Relaxed structures from a DFT study of Ti on Si's site next to a vacancy of N in Si3N4 (P63/m); on the N site with 3 Si at 1.73 Å

They can include metastable forms, forms that only their symmetry keeps from distorting, and reference structures, such as a clean host or a free molecule. Many lattices were held, and may come from another functional. Learned potentials proposed many of the starting structures, and made any amorphous part.

A supercell with the defect (95 N, 71 Si and 1 Ti atoms, charge +1), relaxed in r2SCAN:
167
Lattice="0 -13.173 0 11.4082 -6.5865 0 -3.8027 6.5865 11.6245" pbc="T T T"
N 8.624 -15.348 0.724
Si 5.406 -14.789 0.724
Ti 2.626 -14.333 0.726
Si 10.028 -14.323 0.722
N 5.073 -13.058 0.725
N 1.373 -11.191 0.726
N 8.99 -11.197 0.723
Si -0.217 -10.492 0.725
Si 7.396 -10.516 0.724
N -0.001 -8.777 0.725
N 4.826 -8.755 0.729
N 7.607 -8.798 0.725
Si 1.593 -8.108 0.727
Si 9.2 -8.118 0.726
Si 6.234 -7.746 0.731
N 1.427 -6.379 0.726
N 9.023 -6.392 0.727
N 5.205 -4.621 0.729
Si 3.636 -3.926 0.728
N 1.047 -2.22 0.726
N 10.39 -17.581 2.182
Si 7.834 -15.865 2.177
N 6.23 -15.169 2.182
N 9.999 -13.375 2.171
Si 5.155 -12.037 2.184
Si 9.823 -11.652 2.175
Si 2.202 -11.597 2.198
N 3.806 -10.966 2.175
N 6.582 -11.047 2.162
Si 4.019 -9.248 2.181
N 2.427 -8.561 2.18
N 10.044 -8.558 2.178
N 6.203 -6.797 2.183
Si 1.391 -5.431 2.175
Si 9 -5.444 2.182
Si 6.033 -5.078 2.194
N 0.012 -4.394 2.184
N 2.805 -4.397 2.169
N 7.618 -4.401 2.18
Si 0.214 -2.679 2.188
N 2.405 -13.316 2.273
N 3.792 -2.186 3.541
N 8.618 -15.344 3.627
Si 5.395 -14.691 3.631
Si 10.022 -14.32 3.623
N 5.203 -12.975 3.635
N 8.982 -11.203 3.623
Si -0.221 -10.484 3.64
Si 7.39 -10.516 3.621
N -0.005 -8.77 3.633
N 4.823 -8.762 3.635
N 7.605 -8.797 3.618
Si 1.592 -8.104 3.632
Si 9.198 -8.115 3.633
Si 6.229 -7.749 3.636
N 1.431 -6.375 3.626
N 9.019 -6.389 3.636
N 5.183 -4.615 3.633
Si 3.601 -3.915 3.633
N 1.015 -2.171 3.644
N 1.368 -11.172 3.651
Si 2.402 -1.142 3.675
Si 5.181 -12.018 5.089
Si 2.207 -11.647 5.096
N 3.8 -10.978 5.085
N 6.585 -11.004 5.077
Si 4.011 -9.26 5.087
N 2.425 -8.557 5.085
N -1.412 -6.788 5.071
N 6.198 -6.795 5.085
Si 1.385 -5.427 5.081
Si 8.988 -5.435 5.088
Si -1.593 -5.063 5.078
Si 6.015 -5.072 5.09
N 0.001 -4.391 5.085
N 2.787 -4.4 5.08
N 7.604 -4.395 5.082
Si 0.204 -2.675 5.096
Si 7.81 -2.679 5.078
N -1.379 -1.974 5.089
N 6.218 -1.979 5.079
N 2.388 -0.202 5.117
N -1.025 2.183 5.091
N 8.616 -15.346 6.527
N 5.212 -12.97 6.538
N 1.371 -11.202 6.548
N 8.977 -11.198 6.528
Si -0.212 -10.495 6.543
Si 7.391 -10.497 6.531
N 4.815 -8.759 6.54
N 7.602 -8.781 6.535
Si 1.59 -8.103 6.535
Si 9.194 -8.106 6.542
Si -1.39 -7.74 6.516
Si 6.221 -7.742 6.539
N 1.414 -6.379 6.532
N 9.021 -6.379 6.544
N 5.176 -4.618 6.539
Si 3.593 -3.914 6.54
N 1.015 -2.178 6.548
N 3.798 -2.196 6.522
Si 5.39 -1.52 6.537
N -0.004 -8.777 6.556
Si 2.415 -1.158 6.559
Si 5.185 -12.022 7.992
N 3.802 -10.981 7.995
N 6.581 -10.994 7.985
Si 4.01 -9.264 7.99
N 2.417 -8.563 7.993
N -1.416 -6.788 7.959
N 6.194 -6.789 7.99
Si 1.378 -5.431 7.984
Si -1.598 -5.059 7.979
Si 6.014 -5.066 7.991
N -0.003 -4.393 7.997
N 2.784 -4.417 7.992
N 7.607 -4.391 7.992
Si 0.206 -2.675 7.998
Si 7.809 -2.675 7.98
N -1.377 -1.97 7.995
N 6.224 -1.977 7.987
N 2.396 -0.208 8.006
Si -2.418 1.159 7.995
Si 2.212 1.516 7.994
N -1.018 2.19 8.001
Si 7.384 -10.483 9.435
N 4.816 -8.757 9.443
N 7.601 -8.769 9.444
Si 1.594 -8.104 9.441
Si -1.4 -7.729 9.401
Si 6.22 -7.733 9.442
N 1.401 -6.388 9.437
N -2.435 -4.585 9.426
N 5.18 -4.618 9.446
N 1.02 -2.177 9.449
Si -2.21 -1.517 9.446
Si 5.394 -1.529 9.444
N 5.216 0.197 9.443
N 1.38 1.973 9.45
Si -0.202 2.672 9.448
N -2.788 4.416 9.432
N -0.01 -8.772 9.535
Si 3.588 -3.932 9.451
N 3.801 -2.212 9.454
Si 2.425 -1.164 9.452
N -2.372 0.213 9.452
N -1.398 -6.729 10.803
Si 5.198 -12.031 10.898
N 3.816 -10.988 10.898
N 6.588 -10.994 10.894
Si 4.032 -9.278 10.894
N 2.428 -8.582 10.891
N 6.196 -6.788 10.896
Si 1.352 -5.451 10.89
Si 6.02 -5.065 10.895
Si -1.601 -5.011 10.878
N 2.779 -4.461 10.909
N 0.003 -4.38 10.906
N 7.617 -4.393 10.892
Si 0.216 -2.663 10.902
Si 7.82 -2.678 10.888
N -1.375 -1.975 10.899
N 6.24 -1.972 10.898
N 2.401 -0.211 10.903
Si -2.413 1.157 10.903
Si 2.231 1.508 10.889
N -0.998 2.191 10.911
